Relaxed structures: CuZn(110) on N-ended TaN(10−12) (tungsten carbide structure)

The metal film is strained to fit the substrate, and the learned potential PET-MAD placed it. DFT then relaxed the substrate's upper half and the film's two nearest planes, with the rest of the film rigid.

The substrate's slab alone (28 N and 28 Ta atoms), relaxed in r2SCAN+rVV10:
56
Lattice="5.2145 2.6183 0 -5.2588 10.4732 0 0 0 27.0714" pbc="T T F"
Ta -1.208 2.67 5.5
Ta -2.522 5.289 5.5
Ta -3.837 7.907 5.5
Ta -5.152 10.525 5.5
N 0.755 2.019 6.297
N -0.56 4.637 6.297
N -1.874 7.255 6.297
N -3.189 9.873 6.297
Ta 2.724 3.007 6.587
Ta 1.409 5.625 6.587
Ta 0.094 8.243 6.587
Ta -1.221 10.862 6.587
N 4.684 2.351 7.48
N 3.369 4.969 7.48
N 2.054 7.588 7.48
N 0.739 10.206 7.48
Ta 1.413 0.71 7.897
Ta 0.099 3.328 7.897
Ta -1.216 5.946 7.897
Ta -2.531 8.565 7.897
N 2.048 2.667 8.696
N 0.733 5.286 8.696
N -0.582 7.904 8.696
N -1.897 10.522 8.696
Ta 3.988 3.642 9.161
Ta 2.674 6.26 9.161
Ta 1.359 8.879 9.161
Ta 0.044 11.497 9.161
N 0.715 0.359 10.014
N -0.6 2.977 10.014
N -1.915 5.596 10.014
N -3.229 8.214 10.014
Ta 2.659 1.335 10.377
Ta 1.344 3.954 10.377
Ta 0.029 6.572 10.377
Ta -1.285 9.19 10.377
N 3.283 3.288 11.141
N 1.968 5.906 11.141
N 0.654 8.525 11.141
N -0.661 11.143 11.141
Ta 0.068 1.674 11.768
Ta -1.247 4.292 11.768
Ta -2.561 6.91 11.768
Ta -3.876 9.529 11.768
N 1.993 1.001 12.374
N 0.678 3.619 12.374
N -0.637 6.238 12.374
N -1.951 8.856 12.374
Ta 3.863 1.94 12.882
Ta 2.548 4.559 12.882
Ta 1.233 7.177 12.882
Ta -0.082 9.795 12.882
N 4.076 3.687 13.642
N 2.762 6.305 13.642
N 1.447 8.923 13.642
N 0.132 11.542 13.642

The strained film alone (24 Cu and 24 Zn atoms), relaxed in r2SCAN+rVV10:
48
Lattice="5.2145 2.6183 0 -5.2588 10.4732 0 0 0 27.0714" pbc="T T F"
Zn -0.074 3.772 15.598
Zn 2.533 5.081 15.598
Zn -1.827 7.263 15.598
Zn 0.78 8.572 15.598
Zn -3.58 10.754 15.598
Zn -0.972 12.063 15.598
Cu -0.501 1.371 15.88
Cu 2.106 2.68 15.88
Cu -2.254 4.862 15.88
Cu 0.353 6.171 15.88
Cu -4.007 8.353 15.88
Cu -1.4 9.662 15.88
Cu -1.381 3.12 17.827
Cu 1.226 4.429 17.827
Cu -3.134 6.611 17.827
Cu -0.527 7.92 17.827
Cu -4.887 10.102 17.827
Cu -2.279 11.411 17.827
Zn 0.799 2.029 17.908
Zn 3.406 3.338 17.908
Zn -0.954 5.52 17.908
Zn 1.653 6.829 17.908
Zn -2.707 9.011 17.908
Zn -0.1 10.32 17.908
Cu -0.506 1.376 19.947
Cu 2.101 2.685 19.947
Zn -0.079 3.776 19.947
Cu -2.259 4.867 19.947
Zn 2.528 5.085 19.947
Cu 0.348 6.176 19.947
Zn -1.832 7.267 19.947
Cu -4.012 8.358 19.947
Zn 0.775 8.576 19.947
Cu -1.405 9.667 19.947
Zn -3.585 10.758 19.947
Zn -0.977 12.067 19.947
Zn 0.798 2.03 22.002
Cu -1.382 3.121 22.002
Zn 3.405 3.34 22.002
Cu 1.225 4.431 22.002
Zn -0.955 5.521 22.002
Cu -3.135 6.612 22.002
Zn 1.652 6.83 22.002
Cu -0.528 7.921 22.002
Zn -2.708 9.012 22.002
Cu -4.888 10.104 22.002
Zn -0.101 10.322 22.002
Cu -2.281 11.413 22.002
